Relaxed point defects in LaVO4 (I41/amd)

Each is one defect in a periodic cell, named by the atoms that it adds and removes. Nearby atoms may have rearranged, and its site needn't be the most stable one. Unless it was free, the lattice is the bulk crystal's, which may come from another functional.

One V vacancy (La8O32V7, charge -2, atomic moments summing to 0.8 μB), loosely relaxed in HSE06:
47
Lattice="0 7.468 -6.5431 7.468 0 -6.5431 -7.468 0 -6.5431" pbc="T T T"
O -1.369 5.587 -16.683
O 1.298 5.799 -16.697
V -0.037 5.739 -15.605
O -3.759 6.931 -14.976
O 3.732 6.896 -14.983
O 0.072 4.371 -14.657
O -0.145 6.98 -14.438
V -3.774 5.609 -13.891
V 3.716 5.593 -13.893
La 0.002 2.065 -13.701
O -5.089 5.579 -12.8
O -2.477 5.6 -12.801
O 5.029 5.584 -12.809
O 2.418 5.658 -12.8
La -0.03 5.569 -12.279
O 0.001 3.472 -12.112
O -0.394 0.51 -11.666
O 3.804 3.202 -11.225
O -3.543 3.193 -11.037
La -3.752 5.616 -10.614
La 3.705 5.593 -10.619
O -0.932 0.974 -10.547
O -1.364 5.706 -10.045
O 1.318 5.652 -10.028
O 1.548 1.853 -9.067
La 3.661 1.869 -8.961
V -0.029 5.662 -8.977
La -3.827 1.847 -8.945
O -3.792 4.267 -8.433
O 3.73 4.307 -8.44
O -0.094 4.317 -7.924
O 0.014 6.938 -7.847
La 0.213 1.887 -7.419
O -2.385 1.892 -6.92
O -4.989 1.808 -6.771
O 5.06 1.822 -6.802
O 2.468 1.972 -6.534
V -3.635 1.863 -5.736
La -0.043 5.576 -5.74
V 3.856 1.881 -5.611
O 0.069 3.264 -5.151
O 0.075 0.625 -5.1
O -3.612 0.534 -4.666
O 3.767 0.539 -4.536
V 0.059 1.945 -4.043
O -1.273 1.95 -3.011
O 1.395 1.951 -2.937

One V vacancy (La8O32V7, charge -3), loosely relaxed in HSE06:
47
Lattice="0 7.468 -6.5431 7.468 0 -6.5431 -7.468 0 -6.5431" pbc="T T T"
O 1.281 5.797 -16.655
O -1.414 5.458 -16.555
V -0.043 5.699 -15.554
O 3.692 6.83 -14.984
O -3.797 6.87 -15.006
O 0.141 4.354 -14.586
O -0.136 6.948 -14.397
V 3.706 5.513 -13.909
V -3.823 5.575 -13.896
La 0.036 2.079 -13.711
O 2.395 5.527 -12.825
O 5.002 5.539 -12.8
O -5.129 5.608 -12.794
O -2.507 5.56 -12.821
La -0.044 5.589 -12.249
O -0.056 3.469 -12.102
O -0.785 0.397 -11.165
O -3.542 3.148 -11.154
O 3.804 3.155 -11.249
La 3.679 5.546 -10.631
La -3.784 5.552 -10.628
O -1.468 1.086 -10.085
O 1.287 5.67 -10.014
O -1.387 5.751 -10.036
O -5.948 1.994 -9.577
O 1.603 1.816 -9.164
La -3.509 1.731 -9.103
La 3.722 1.822 -9.016
V -0.057 5.716 -8.95
O -3.729 4.205 -8.466
O 3.658 4.262 -8.435
O -0.131 4.369 -7.936
O -0.015 7.003 -7.812
La 0.208 1.901 -7.561
O 5.081 1.731 -6.866
O -2.334 1.852 -6.908
O -4.966 1.736 -6.785
O 2.485 2.001 -6.68
V -3.619 1.811 -5.77
V 3.831 1.823 -5.711
La -0.139 5.831 -5.614
O 0.134 0.706 -5.17
O 0.127 3.39 -5.145
O -3.583 0.481 -4.684
O 3.593 0.454 -4.705
V 0.159 2.029 -4.09
O -1.163 2.005 -3.01

One V vacancy (La8O32V7, charge -5), relaxed in HSE06:
47
Lattice="0 7.468 -6.5431 7.468 0 -6.5431 -7.468 0 -6.5431" pbc="T T T"
O -1.368 5.643 -16.693
O 1.367 5.646 -16.693
V 0 5.636 -15.652
O -3.803 6.902 -14.986
O 3.801 6.903 -14.987
O 0.001 4.281 -14.695
O -0.004 6.881 -14.5
V -3.734 5.601 -13.904
V 3.735 5.601 -13.904
La 0 1.869 -13.635
O -5.036 5.536 -12.821
O 5.035 5.534 -12.821
O -2.434 5.667 -12.82
O 2.434 5.668 -12.822
La 0.001 5.527 -12.356
O -0.002 0.272 -12.127
O 0.001 3.463 -12.125
O -3.694 3.235 -11.113
O 3.694 3.235 -11.114
La -3.734 5.601 -10.63
La 3.734 5.601 -10.632
O -1.367 5.557 -10.151
O 1.368 5.56 -10.149
O -1.598 1.868 -9.136
O 1.597 1.872 -9.136
V 0 5.568 -9.108
La -3.66 1.867 -8.907
La 3.66 1.867 -8.907
O -3.799 4.299 -8.443
O 3.801 4.299 -8.443
O -0.002 6.924 -8.153
O 0.003 4.324 -7.956
La -0.001 1.869 -7.628
O -5.015 1.87 -6.762
O 5.014 1.864 -6.761
O -2.415 1.863 -6.567
O 2.414 1.867 -6.568
La -0.001 5.677 -5.812
V -3.77 1.867 -5.61
V 3.769 1.867 -5.61
O 0 0.521 -5.141
O -0.001 3.213 -5.143
O -3.779 0.499 -4.569
O 3.774 0.499 -4.569
V -0.001 1.868 -4.09
O -1.345 1.869 -3.035
O 1.344 1.868 -3.035

One interstitial O atom (La8O33V8, charge +2), loosely relaxed in r2SCAN:
49
Lattice="0 7.468 -6.5431 7.468 0 -6.5431 -7.468 0 -6.5431" pbc="T T T"
O 1.285 5.461 -16.636
O -1.355 5.555 -16.648
V -0.037 5.53 -15.547
O 3.752 7.036 -15.017
O -3.744 7.082 -14.953
O 0.003 6.892 -14.48
O -0.078 4.21 -14.434
La -0.014 1.797 -13.989
V -3.747 5.741 -13.869
V 3.732 5.715 -13.904
O -5.065 5.738 -12.766
O -2.433 5.738 -12.762
O 2.405 5.717 -12.811
O 5.05 5.676 -12.804
La -0.004 5.555 -12.293
O -0.346 0.484 -11.801
O 0.005 3.099 -11.764
O -3.76 3.264 -11.164
O 3.718 3.336 -11.161
O 2.156 0.474 -11.029
V -0.097 1.764 -10.754
La -3.741 5.591 -10.57
La 3.723 5.76 -10.617
O -1.317 5.508 -10.093
O 1.325 5.535 -10.12
O 1.595 1.391 -9.989
O -1.214 1.901 -9.491
La -3.728 1.968 -9.039
V 0.017 5.508 -9.006
La 3.883 2.058 -8.885
O -3.735 4.35 -8.428
O 3.72 4.402 -8.422
O 0.068 4.154 -7.924
O 0.012 6.841 -7.916
La 0.028 1.774 -7.292
O 2.426 1.941 -6.878
O -5.062 2.131 -6.874
O -2.413 2.013 -6.76
O 5.071 1.995 -6.791
V -3.774 2.123 -5.787
V 3.718 1.954 -5.726
La -0.023 5.494 -5.746
O -0.006 0.487 -5.204
O 0.019 3.113 -5.211
O 3.754 0.647 -4.632
O -3.857 0.66 -4.601
V 0.019 1.805 -4.108
O -1.325 1.812 -3.019
O 1.339 1.809 -3.018

One interstitial O atom (La8O33V8, charge -1, atomic moments summing to 0.9 μB), loosely relaxed in r2SCAN:
49
Lattice="0 7.468 -6.5431 7.468 0 -6.5431 -7.468 0 -6.5431" pbc="T T T"
O 1.282 5.529 -16.613
O -1.38 5.587 -16.646
V -0.064 5.564 -15.532
O -3.749 6.893 -15.017
O 3.758 6.881 -15.009
O -0.066 4.216 -14.476
O -0.139 6.828 -14.373
La 0.035 1.835 -13.923
V -3.755 5.564 -13.919
V 3.714 5.558 -13.921
O -5.095 5.556 -12.836
O -2.45 5.554 -12.803
O 2.374 5.571 -12.837
O 5.019 5.568 -12.804
La -0.037 5.528 -12.26
O 0.097 0.535 -11.819
O 0.122 3.133 -11.82
O 3.813 3.161 -11.258
O -3.686 3.161 -11.21
V 0.192 1.832 -10.623
La 3.676 5.546 -10.646
La -3.794 5.581 -10.641
O -1.377 5.547 -10.104
O 1.282 5.602 -10.068
O -1.223 1.842 -9.649
O 1.344 0.83 -9.517
O 1.347 2.832 -9.496
La -3.673 1.828 -9.053
La 3.639 1.826 -9.078
V -0.063 5.571 -8.987
O -3.749 4.229 -8.474
O 3.758 4.244 -8.467
O -0.064 6.92 -7.932
O -0.137 4.309 -7.826
La 0.111 1.835 -7.466
O -4.97 1.822 -6.882
O -2.325 1.834 -6.915
O 5.082 1.832 -6.877
O 2.447 1.822 -6.83
V -3.634 1.829 -5.803
V 3.789 1.825 -5.76
La -0.042 5.605 -5.713
O 0.044 0.494 -5.208
O 0.045 3.17 -5.213
O -3.641 0.497 -4.715
O 3.792 0.495 -4.662
V 0.033 1.833 -4.129
O -1.31 1.837 -3.059
O 1.368 1.834 -3.022

One interstitial O atom (La8O33V8, charge +1, atomic moments summing to 0.9 μB), loosely relaxed in r2SCAN:
49
Lattice="0 7.468 -6.5431 7.468 0 -6.5431 -7.468 0 -6.5431" pbc="T T T"
O -1.319 5.589 -16.667
O 1.316 5.586 -16.668
V -0.001 5.59 -15.566
O -3.743 6.942 -14.996
O 3.742 6.942 -14.995
O -0.002 4.267 -14.457
O 0.001 6.937 -14.502
La -0.002 1.898 -14.007
V -3.722 5.611 -13.904
V 3.722 5.611 -13.903
O -5.055 5.575 -12.819
O -2.396 5.63 -12.805
O 2.394 5.629 -12.806
O 5.055 5.573 -12.817
La -0.001 5.611 -12.285
O -0.001 3.182 -11.695
O -0.703 0.447 -11.643
O 0.701 0.45 -11.649
O -3.73 3.203 -11.154
O 3.718 3.203 -11.155
La -3.73 5.612 -10.631
La 3.727 5.613 -10.633
V -0.001 1.963 -10.546
O -1.322 5.605 -10.098
O 1.319 5.605 -10.098
O -1.312 1.989 -9.478
O 1.312 1.982 -9.479
La -3.754 1.878 -8.974
La 3.754 1.88 -8.975
V -0.001 5.611 -9.004
O -3.771 4.282 -8.453
O 3.771 4.283 -8.455
O 0 4.258 -7.927
O -0.003 6.922 -7.877
La 0 1.845 -7.329
O -5.108 1.891 -6.805
O -2.432 1.872 -6.794
O 2.43 1.867 -6.795
O 5.106 1.898 -6.804
La -0.001 5.444 -5.777
V -3.766 1.886 -5.709
V 3.764 1.887 -5.709
O 0.001 0.501 -5.202
O -0.002 3.138 -5.202
O -3.798 0.561 -4.617
O 3.802 0.562 -4.617
V -0.001 1.815 -4.108
O -1.32 1.832 -3.013
O 1.318 1.834 -3.012

One interstitial O atom (La16O65V16, charge -2), relaxed in r2SCAN:
97
Lattice="7.468 -7.468 6.5431 7.468 7.468 6.5431 -7.468 -7.468 6.5431" pbc="T T T"
O 1.904 0.712 2.57
O 1.265 -2.02 3.003
O -1.385 -1.842 3.021
La 3.522 1.859 3.993
V -0.042 -1.88 4.1
O 3.712 -3.161 4.601
O 3.755 -0.521 4.656
O -0.069 -3.191 5.213
O 0.068 -0.555 5.191
La 0.065 -5.568 5.714
V 3.75 -1.865 5.721
O -4.903 -5.779 6.226
O 5.097 -5.531 6.213
O -2.31 -5.375 6.154
O 5.088 1.877 6.229
O 2.466 -5.567 6.26
O 2.426 1.796 6.326
O 2.423 -1.87 6.821
O 5.079 -1.905 6.816
V -3.567 -5.605 7.313
V 3.807 -5.582 7.334
V 3.793 1.857 7.343
La 7.485 -1.964 7.397
La 0.003 -1.84 7.351
La 7.419 5.718 7.367
O 7.28 -6.933 7.725
O 0.064 -6.897 7.888
O 7.828 -4.379 7.904
O 0.091 -4.24 7.903
O 7.526 0.511 7.895
O 7.497 3.178 7.878
O -3.134 -6.926 8.298
O 3.808 -6.926 8.415
O -3.717 -4.272 8.407
O 3.773 3.199 8.439
O 3.837 -4.272 8.455
O 3.835 0.532 8.454
La 3.692 -9.338 8.976
La -3.851 -9.161 8.981
V 0.08 -5.572 9.003
La 3.728 -1.859 8.988
V 7.524 1.857 8.969
V 7.907 -5.727 9.061
O -1.339 -1.889 9.507
O 1.328 -1.878 9.523
O 6.131 -1.882 9.526
O -1.377 -9.332 9.57
O 1.287 -9.319 9.558
O 8.78 -1.859 9.601
O 6.424 -5.847 10.079
O 1.423 -5.602 10.083
O -1.242 -5.55 10.081
O 6.196 1.865 10.059
O 8.853 1.881 10.077
O 8.759 -4.848 10.445
La 3.922 -5.611 10.589
V -0.011 -1.889 10.61
La 3.794 1.874 10.611
La 11.26 1.915 10.595
V -0.042 -9.344 10.658
V 7.423 -1.839 10.668
O 3.678 -10.634 11.165
O 3.723 -7.985 11.157
O 3.71 -3.207 11.158
O 11.207 -3.161 11.168
O 3.789 -0.555 11.155
O 11.19 -0.509 11.159
O -0.007 -3.189 11.727
O -0.019 -0.541 11.654
O 7.416 -0.478 11.715
O -0.018 -10.673 11.751
O -0.022 -8.026 11.755
O 7.295 -3.078 11.842
La 0.027 -5.604 12.248
V 3.714 -9.309 12.257
La 7.498 -5.519 12.257
V 3.715 -1.875 12.255
V 11.167 -1.842 12.254
La 0.087 -13.106 12.354
O 2.451 -5.597 12.778
O 5.09 -5.527 12.783
O 5.047 -9.312 13.339
O 2.371 -1.806 13.33
O 9.828 -1.85 13.346
O 2.4 -9.293 13.37
O 5.013 -1.903 13.369
O 12.485 -1.857 13.357
V 3.759 -5.551 13.884
La 7.402 -1.816 13.944
O 7.49 -6.914 14.471
O 7.511 -4.237 14.492
O 3.784 -6.889 14.972
O 3.725 -4.214 14.965
La 3.723 -9.335 15.542
V 7.517 -5.585 15.562
O 6.183 -5.583 16.643
O 8.858 -5.602 16.639

One interstitial O atom (La16O65V16), loosely relaxed in r2SCAN:
97
Lattice="7.468 -7.468 6.5431 7.468 7.468 6.5431 -7.468 -7.468 6.5431" pbc="T T T"
O 0.751 0.495 1.292
O -1.323 -1.93 3.007
O 1.325 -1.932 3.007
V 0 -1.919 4.102
La 3.736 1.895 4.09
O 3.722 -3.157 4.626
O 3.732 -0.506 4.625
O -0.001 -3.231 5.214
O 0.001 -0.57 5.17
La 0 -5.629 5.73
V 3.733 -1.833 5.722
O -5.029 -5.485 6.224
O 5.029 -5.487 6.225
O -2.394 -5.579 6.267
O 2.394 -5.579 6.267
O 2.41 1.895 6.273
O 5.065 1.893 6.265
O 2.406 -1.836 6.817
O 5.062 -1.841 6.817
V -3.731 -5.547 7.349
V 3.73 -5.547 7.349
La 0.001 -1.889 7.365
La 7.468 -1.884 7.36
V 3.739 1.898 7.362
La 7.468 5.539 7.363
O 6.718 -6.973 7.836
O 0 -6.954 7.902
O 0 -4.298 7.913
O 7.468 0.506 7.901
O 7.469 3.156 7.898
O 7.468 -4.31 7.982
O -3.774 -6.885 8.432
O 3.771 -6.885 8.433
O -3.718 -4.236 8.462
O 3.719 -4.236 8.463
O 3.739 0.569 8.452
O 3.738 3.227 8.456
La -3.738 -9.294 8.992
La 3.74 -9.294 8.993
V 0 -5.63 8.998
V 7.468 -5.639 9.026
La 3.735 -1.832 8.996
V 7.469 1.834 8.997
O -1.328 -1.895 9.538
O 1.329 -1.895 9.539
O 6.144 -1.887 9.541
O 8.793 -1.887 9.541
O -1.328 -9.37 9.551
O 1.329 -9.37 9.551
O -1.329 -5.631 10.091
O 1.328 -5.63 10.092
O 6.158 -5.599 10.14
O 8.778 -5.598 10.14
O 6.143 1.841 10.089
O 8.793 1.842 10.089
V 0 -9.378 10.644
La 3.732 -5.573 10.633
V 0 -1.905 10.63
V 7.468 -1.893 10.64
La 3.738 1.902 10.626
La 11.198 1.901 10.627
O 3.747 -10.624 11.169
O 3.736 -7.974 11.169
O 3.752 -3.169 11.167
O 11.184 -3.169 11.168
O 3.727 -0.511 11.177
O 11.21 -0.512 11.178
O 0 -10.702 11.749
O 0.001 -8.044 11.731
O 0 -3.23 11.728
O 7.468 -3.213 11.742
O 0.001 -0.58 11.724
O 7.468 -0.562 11.727
La 0 -13.125 12.268
V 3.735 -9.3 12.266
La -0.001 -5.635 12.262
La 7.468 -5.625 12.292
V 3.741 -1.845 12.265
V 11.195 -1.845 12.266
O 2.402 -5.575 12.808
O 5.057 -5.572 12.816
O 2.406 -9.31 13.36
O 5.062 -9.302 13.361
O 2.414 -1.881 13.354
O 12.522 -1.88 13.355
O 5.065 -1.839 13.366
O 9.872 -1.84 13.366
V 3.728 -5.57 13.905
La 7.469 -1.886 13.915
O 7.468 -6.954 14.448
O 7.468 -4.296 14.462
O 3.727 -6.899 14.995
O 3.73 -4.241 15
La 3.734 -9.3 15.54
V 7.468 -5.631 15.547
O 6.142 -5.634 16.641
O 8.794 -5.634 16.641

One interstitial O atom (La8O33V8, charge +2), loosely relaxed in HSE06:
49
Lattice="0 7.468 -6.5431 7.468 0 -6.5431 -7.468 0 -6.5431" pbc="T T T"
O 1.278 5.444 -16.631
O -1.34 5.549 -16.642
V -0.031 5.521 -15.548
O 3.759 7.025 -15.009
O -3.749 7.08 -14.951
O 0.014 6.876 -14.486
O -0.072 4.214 -14.434
La -0.022 1.793 -13.993
V -3.743 5.748 -13.865
V 3.737 5.717 -13.899
O -5.056 5.728 -12.778
O 2.418 5.726 -12.816
O 5.048 5.683 -12.809
O -2.436 5.755 -12.769
La 0 5.551 -12.291
O -0.353 0.492 -11.805
O -0.012 3.086 -11.756
O -3.755 3.259 -11.166
O 3.747 3.349 -11.184
O 2.144 0.47 -10.982
V -0.104 1.757 -10.762
La -3.736 5.594 -10.578
La 3.728 5.764 -10.619
O -1.306 5.503 -10.092
O 1.322 5.524 -10.116
O 1.604 1.388 -10.011
O -1.209 1.877 -9.503
La -3.731 1.978 -9.035
V 0.019 5.501 -9.013
La 3.88 2.081 -8.878
O -3.733 4.366 -8.429
O 3.734 4.423 -8.42
O 0.065 4.157 -7.932
O 0.016 6.823 -7.925
La 0.027 1.769 -7.29
O 2.432 1.954 -6.871
O -2.417 2.009 -6.765
O 5.061 2.002 -6.79
O -5.053 2.138 -6.847
V -3.762 2.136 -5.791
V 3.719 1.964 -5.729
La -0.023 5.479 -5.749
O -0.001 0.489 -5.201
O 0.008 3.093 -5.205
O -3.93 0.688 -4.58
O 3.751 0.667 -4.639
V 0.013 1.797 -4.107
O -1.324 1.799 -3.024
O 1.321 1.807 -3.019

One interstitial O atom (La8O33V8, charge +1, atomic moments summing to 0.9 μB), loosely relaxed in HSE06:
49
Lattice="0 7.468 -6.5431 7.468 0 -6.5431 -7.468 0 -6.5431" pbc="T T T"
O -1.309 5.561 -16.653
O 1.306 5.562 -16.652
V -0.002 5.583 -15.563
O -3.74 6.922 -14.999
O 3.739 6.923 -14.998
O -0.003 6.934 -14.512
O 0 4.277 -14.443
La -0.002 1.915 -14.021
V -3.724 5.601 -13.911
V 3.723 5.602 -13.91
O -5.046 5.567 -12.829
O -2.407 5.619 -12.816
O 2.404 5.62 -12.818
O 5.046 5.566 -12.828
La -0.002 5.632 -12.282
O 0.001 3.19 -11.687
O -0.672 0.43 -11.594
O 0.671 0.432 -11.6
O -3.727 3.186 -11.169
O 3.721 3.186 -11.171
La -3.728 5.605 -10.64
La 3.726 5.606 -10.641
V 0 1.993 -10.534
O -1.313 5.621 -10.093
O 1.311 5.621 -10.092
O -1.298 2.027 -9.473
O 1.297 2.02 -9.472
La -3.759 1.872 -8.978
La 3.758 1.874 -8.979
V -0.001 5.624 -9.004
O -3.765 4.284 -8.459
O 3.763 4.285 -8.461
O 0 4.278 -7.93
O -0.002 6.92 -7.88
La -0.001 1.851 -7.313
O -5.094 1.887 -6.811
O -2.442 1.856 -6.8
O 2.44 1.855 -6.8
O 5.091 1.887 -6.809
La 0 5.44 -5.781
V -3.765 1.874 -5.717
V 3.762 1.874 -5.715
O 0 0.522 -5.19
O -0.001 3.136 -5.206
O -3.79 0.564 -4.621
O 3.789 0.564 -4.62
V -0.001 1.83 -4.107
O -1.309 1.856 -3.016
O 1.306 1.856 -3.015

One interstitial O atom (La8O33V8), loosely relaxed in HSE06:
49
Lattice="0 7.468 -6.5431 7.468 0 -6.5431 -7.468 0 -6.5431" pbc="T T T"
O -1.315 5.519 -16.605
O 1.315 5.518 -16.603
V -0.001 5.527 -15.517
O -3.744 6.96 -14.994
O 3.743 6.959 -14.994
O 0 6.869 -14.458
O 0 4.226 -14.398
La -0.002 1.8 -13.894
V -3.731 5.633 -13.911
V 3.73 5.632 -13.91
O -5.046 5.597 -12.825
O -2.413 5.638 -12.817
O 2.412 5.637 -12.818
O 5.044 5.597 -12.823
La -0.001 5.584 -12.261
O -0.735 0.489 -11.775
O 0.734 0.492 -11.776
O 0.001 3.14 -11.623
O -3.749 3.234 -11.169
O 3.745 3.234 -11.17
V -0.001 1.829 -10.59
La -3.74 5.651 -10.64
La 3.739 5.651 -10.637
O -1.318 5.569 -10.085
O 1.316 5.569 -10.084
O -1.298 1.87 -9.486
O 1.297 1.859 -9.485
La -3.73 1.914 -8.996
La 3.726 1.915 -8.996
V -0.001 5.562 -8.994
O -3.736 4.325 -8.466
O 3.738 4.326 -8.465
O -0.001 4.252 -7.892
O -0.003 6.882 -7.914
La -0.001 1.833 -7.342
O -5.022 1.988 -6.855
O 5.019 1.984 -6.854
O -2.405 1.902 -6.801
O 2.401 1.903 -6.802
V -3.735 1.929 -5.732
V 3.731 1.929 -5.732
La 0 5.539 -5.718
O 0.001 0.51 -5.175
O -0.002 3.143 -5.166
O -3.765 0.601 -4.654
O 3.761 0.601 -4.654
V -0.001 1.826 -4.078
O -1.315 1.822 -2.991
O 1.312 1.824 -2.99

One interstitial O atom (La8O33V8, charge -1, atomic moments summing to 0.9 μB), loosely relaxed in HSE06:
49
Lattice="0 7.468 -6.5431 7.468 0 -6.5431 -7.468 0 -6.5431" pbc="T T T"
O 1.271 5.526 -16.61
O -1.367 5.581 -16.646
V -0.065 5.56 -15.532
O -3.75 6.886 -15.011
O 3.752 6.865 -15.004
O -0.064 4.222 -14.48
O -0.132 6.816 -14.38
La 0.036 1.832 -13.905
V -3.754 5.569 -13.916
V 3.711 5.557 -13.914
O -5.087 5.558 -12.841
O -2.458 5.558 -12.808
O 2.38 5.571 -12.837
O 5.008 5.565 -12.806
La -0.047 5.526 -12.261
O 0.097 0.539 -11.813
O 0.112 3.126 -11.816
O 3.82 3.15 -11.261
O -3.684 3.149 -11.209
La -3.788 5.576 -10.65
V 0.186 1.833 -10.626
La 3.678 5.546 -10.639
O -1.371 5.552 -10.102
O 1.271 5.607 -10.067
O -1.212 1.835 -9.656
O 1.349 0.838 -9.528
O 1.347 2.823 -9.514
La 3.628 1.833 -9.071
La -3.674 1.828 -9.049
V -0.065 5.574 -8.991
O -3.755 4.242 -8.468
O 3.755 4.258 -8.459
O -0.068 6.913 -7.942
O -0.133 4.319 -7.838
La 0.121 1.836 -7.483
O -4.957 1.824 -6.873
O -2.33 1.833 -6.91
O 5.073 1.83 -6.869
O 2.453 1.822 -6.818
V -3.631 1.828 -5.801
V 3.789 1.829 -5.76
La -0.042 5.608 -5.726
O 0.045 0.511 -5.206
O 0.047 3.155 -5.211
O -3.638 0.508 -4.715
O 3.791 0.507 -4.665
V 0.034 1.834 -4.125
O -1.297 1.837 -3.06
O 1.357 1.834 -3.021

One interstitial O atom (La8O33V8, charge -2), loosely relaxed in HSE06:
49
Lattice="0 7.468 -6.5431 7.468 0 -6.5431 -7.468 0 -6.5431" pbc="T T T"
O 1.234 5.431 -16.581
O -1.397 5.6 -16.587
V -0.074 5.546 -15.495
O -3.725 6.894 -15.023
O 3.701 6.896 -14.982
O -0.116 4.248 -14.386
O 0.016 6.857 -14.412
V -3.773 5.58 -13.928
V 3.674 5.568 -13.913
La 0.01 1.822 -13.84
O -2.466 5.532 -12.838
O -5.103 5.622 -12.842
O 2.355 5.577 -12.82
O 4.972 5.557 -12.804
La -0.048 5.528 -12.228
O -0.203 0.53 -11.916
O 0.31 3.072 -11.726
O 3.697 3.144 -11.245
O -3.695 3.191 -11.197
La -3.873 5.723 -10.656
V 0.397 1.734 -10.584
La 3.665 5.558 -10.636
O 1.858 0.703 -10.517
O -1.406 5.53 -10.1
O 1.247 5.562 -10.057
O -1.048 1.596 -9.564
O 1.258 2.582 -9.191
La -3.616 1.846 -9.067
La 3.479 1.818 -9.112
V -0.101 5.574 -8.986
O -3.806 4.274 -8.476
O 3.682 4.273 -8.47
O -0.084 6.944 -7.997
O -0.197 4.375 -7.784
La 0.014 1.925 -7.36
O -2.38 2.064 -6.955
O -4.938 1.668 -6.892
O 5.023 1.904 -6.873
O 2.41 1.792 -6.76
V -3.63 1.824 -5.801
V 3.769 1.858 -5.743
La -0.078 5.72 -5.691
O 0.014 0.506 -5.149
O 0.005 3.178 -5.148
O -3.209 0.498 -4.839
O 3.808 0.525 -4.649
V 0.025 1.847 -4.069
O -1.289 1.879 -2.999
O 1.373 1.851 -3.001

O in place of one V atom (La8O33V7, charge +1, atomic moments summing to 1.7 μB), loosely relaxed in r2SCAN:
48
Lattice="0 7.468 -6.5431 7.468 0 -6.5431 -7.468 0 -6.5431" pbc="T T T"
O -1.354 5.525 -16.615
O 1.282 5.584 -16.633
V -0.031 5.569 -15.522
O -3.754 6.921 -15.011
O 3.677 6.934 -15.013
O -0.034 6.92 -14.458
O -0.004 4.259 -14.378
La 0.063 1.871 -13.917
V -3.775 5.593 -13.916
V 3.694 5.605 -13.917
O -5.102 5.625 -12.814
O -2.436 5.571 -12.825
O 2.368 5.579 -12.814
O 5.033 5.625 -12.826
La -0.047 5.646 -12.25
O -0.008 3.017 -11.306
O 0.007 0.727 -11.233
O -3.731 3.186 -11.218
O 3.805 3.186 -11.209
O -0.824 1.874 -11.004
La -3.768 5.598 -10.648
La 3.703 5.599 -10.642
O 1.281 5.628 -10.089
O -1.355 5.673 -10.069
O 1.368 1.825 -9.707
O -1.295 1.907 -9.669
La -3.763 1.863 -9.039
La 3.868 1.867 -9.032
V -0.03 5.636 -8.977
O -3.756 4.278 -8.468
O 3.673 4.263 -8.467
O -0.026 4.284 -7.911
O -0.012 6.941 -7.826
La 0.037 1.866 -7.452
O -2.384 1.87 -6.905
O 2.445 1.858 -6.899
O -5.052 1.86 -6.823
O 5.119 1.862 -6.836
V -3.689 1.863 -5.763
V 3.753 1.862 -5.771
La -0.041 5.541 -5.703
O 0.037 0.544 -5.226
O 0.039 3.181 -5.232
O -3.649 0.541 -4.667
O 3.747 0.542 -4.67
V 0.049 1.865 -4.126
O -1.257 1.866 -3.009
O 1.354 1.864 -3.002

O in place of one V atom (La8O33V7, charge -1), loosely relaxed in r2SCAN:
48
Lattice="0 7.468 -6.5431 7.468 0 -6.5431 -7.468 0 -6.5431" pbc="T T T"
O -1.373 5.617 -16.67
O 1.296 5.744 -16.678
V -0.039 5.683 -15.578
O -3.768 6.905 -15.005
O 3.726 6.877 -14.999
O 0.037 4.32 -14.577
O -0.115 6.957 -14.436
V -3.773 5.58 -13.907
V 3.715 5.562 -13.906
La 0.012 2.002 -13.817
O -5.104 5.563 -12.812
O -2.456 5.597 -12.816
O 2.394 5.597 -12.814
O 5.043 5.57 -12.813
La -0.038 5.58 -12.258
O -0.136 3.398 -12.013
O -0.234 0.639 -11.518
O 3.793 3.165 -11.226
O -3.589 3.17 -11.121
O -0.196 1.669 -10.633
La -3.753 5.58 -10.64
La 3.697 5.557 -10.639
O -1.361 5.715 -10.043
O 1.313 5.666 -10.043
O -1.227 1.61 -9.749
O 1.518 1.722 -9.265
La -3.754 1.821 -8.999
La 3.712 1.834 -9.002
V -0.024 5.68 -8.966
O -3.771 4.232 -8.459
O 3.732 4.26 -8.458
O -0.064 4.325 -7.909
O -0.001 6.968 -7.811
La 0.133 1.883 -7.449
O -2.369 1.852 -6.909
O -5.014 1.788 -6.812
O 5.089 1.759 -6.829
O 2.453 1.92 -6.687
V -3.659 1.824 -5.756
V 3.816 1.843 -5.685
La -0.038 5.585 -5.717
O 0.039 0.587 -5.172
O 0.043 3.247 -5.199
O -3.626 0.497 -4.667
O 3.745 0.503 -4.599
V 0.044 1.915 -4.092
O -1.284 1.908 -3.014
O 1.377 1.918 -2.986

O in place of one V atom (La8O33V7, charge -3), loosely relaxed in r2SCAN:
48
Lattice="0 7.468 -6.5431 7.468 0 -6.5431 -7.468 0 -6.5431" pbc="T T T"
O -1.379 5.567 -16.66
O 1.325 5.731 -16.706
V -0.015 5.699 -15.603
O -3.785 6.934 -14.996
O 3.729 6.897 -14.988
O 0.059 4.307 -14.657
O -0.046 6.915 -14.391
V -3.771 5.616 -13.903
V 3.713 5.57 -13.908
La 0.006 2 -13.688
O 5.034 5.539 -12.821
O -5.097 5.591 -12.807
O -2.46 5.627 -12.805
O 2.407 5.61 -12.805
La -0.022 5.516 -12.282
O 0.003 3.409 -12.072
O -0.649 0.413 -11.77
O 3.783 3.223 -11.206
O -3.586 3.219 -11.105
La -3.752 5.605 -10.623
La 3.717 5.608 -10.633
O -0.305 0.742 -10.397
O -1.375 5.694 -10.066
O 1.328 5.631 -10.039
O -1.408 1.365 -9.638
O 1.589 1.959 -9.113
La -3.632 1.831 -9.005
La 3.687 1.877 -8.979
V -0.033 5.656 -8.988
O -3.77 4.248 -8.461
O 3.744 4.307 -8.453
O -0.11 4.32 -7.918
O 0.005 6.951 -7.866
La 0.14 1.866 -7.529
O 5.037 1.877 -6.873
O -4.989 1.8 -6.794
O -2.36 1.905 -6.836
O 2.42 1.954 -6.58
V -3.664 1.865 -5.719
V 3.82 1.884 -5.665
La -0.052 5.583 -5.735
O 0.063 3.244 -5.183
O 0.083 0.57 -5.138
O -3.641 0.516 -4.646
O 3.731 0.511 -4.619
V 0.099 1.908 -4.073
O -1.232 1.905 -3
O 1.452 1.905 -2.993
